Relaxed point defects in Mg3NAs (Ibca)

Each is one defect in a periodic cell, named by the atoms that it adds and removes. Nearby atoms may have rearranged, and its site needn't be the most stable one. Unless it was free, the lattice is the bulk crystal's, which may come from another functional.

One N vacancy (As16Mg48N15), relaxed in r2SCAN:
79
Lattice="-11.0273 0 0 0 -11.0521 0 0 0 11.5907" pbc="T T T"
As -2.908 -5.217 0.03
As -8.468 -0.485 0.049
As -0.004 -8.022 0.075
As -2.31 -10.905 0.235
As -0.108 -2.949 0.465
Mg -2.573 -2.257 1.122
Mg -3.837 -7.109 1.337
Mg -0.538 -5.42 1.297
Mg -10.803 -0.48 1.393
Mg -7.409 -9.7 1.511
Mg -9.261 -7.069 1.545
Mg -9.034 -3.962 1.666
Mg -6.789 -1.638 1.719
Mg -6.6 -6.673 1.838
Mg -4.504 -4.031 1.767
Mg -4.457 -9.953 1.879
Mg -1.56 -9.044 1.911
N -7.839 -8.081 2.74
N -3.323 -8.398 2.814
N -10.166 -5.526 2.898
N -5.233 -5.526 2.898
N -6.034 0 2.898
N -3.323 -2.654 2.982
N -7.839 -2.971 3.056
Mg -1.56 -2.009 3.885
Mg -4.457 -1.099 3.917
Mg -4.504 -7.021 4.028
Mg -6.6 -4.38 3.957
Mg -6.789 -9.414 4.077
Mg -9.034 -7.09 4.13
Mg -9.261 -3.983 4.251
Mg -7.409 -1.353 4.284
Mg -10.803 -10.572 4.402
Mg -0.538 -5.632 4.498
Mg -3.837 -3.944 4.458
Mg -2.573 -8.795 4.673
As -0.108 -8.104 5.331
As -2.31 -0.147 5.56
As -8.468 -10.567 5.746
As -0.004 -3.03 5.721
As -2.908 -5.835 5.766
As -7.934 -5.598 5.909
As -5.656 -2.495 5.937
As -5.24 -8.629 6.062
Mg -7.735 -8.006 6.901
Mg -5.198 -6.158 7.033
Mg -5.991 -10.92 7.218
Mg -1.759 -4.158 7.337
Mg -3.685 -1.653 7.344
Mg -10.114 -9.405 7.423
Mg -1.318 -7.137 7.45
Mg -3.269 -9.682 7.483
Mg -8.894 -1.254 7.577
Mg -0.871 -1.205 7.574
Mg -9.911 -4.381 7.725
Mg -7.04 -3.992 7.815
N -2.184 -2.531 8.56
N -8.754 -8.117 8.669
N -6.004 -5.526 8.693
N -0.519 -5.526 8.693
N -8.754 -2.935 8.717
N -10.512 0 8.693
N -4.39 0 8.693
N -2.184 -8.521 8.826
Mg -7.04 -7.06 9.571
Mg -9.911 -6.671 9.661
Mg -8.894 -9.798 9.809
Mg -0.871 -9.848 9.812
Mg -1.318 -3.915 9.936
Mg -3.269 -1.37 9.903
Mg -3.685 -9.399 10.042
Mg -1.759 -6.894 10.049
Mg -10.114 -1.647 9.963
Mg -5.991 -0.132 10.168
Mg -5.198 -4.894 10.353
Mg -7.735 -3.046 10.485
As -5.24 -2.424 11.324
As -5.656 -8.557 11.449
As -7.934 -5.454 11.477
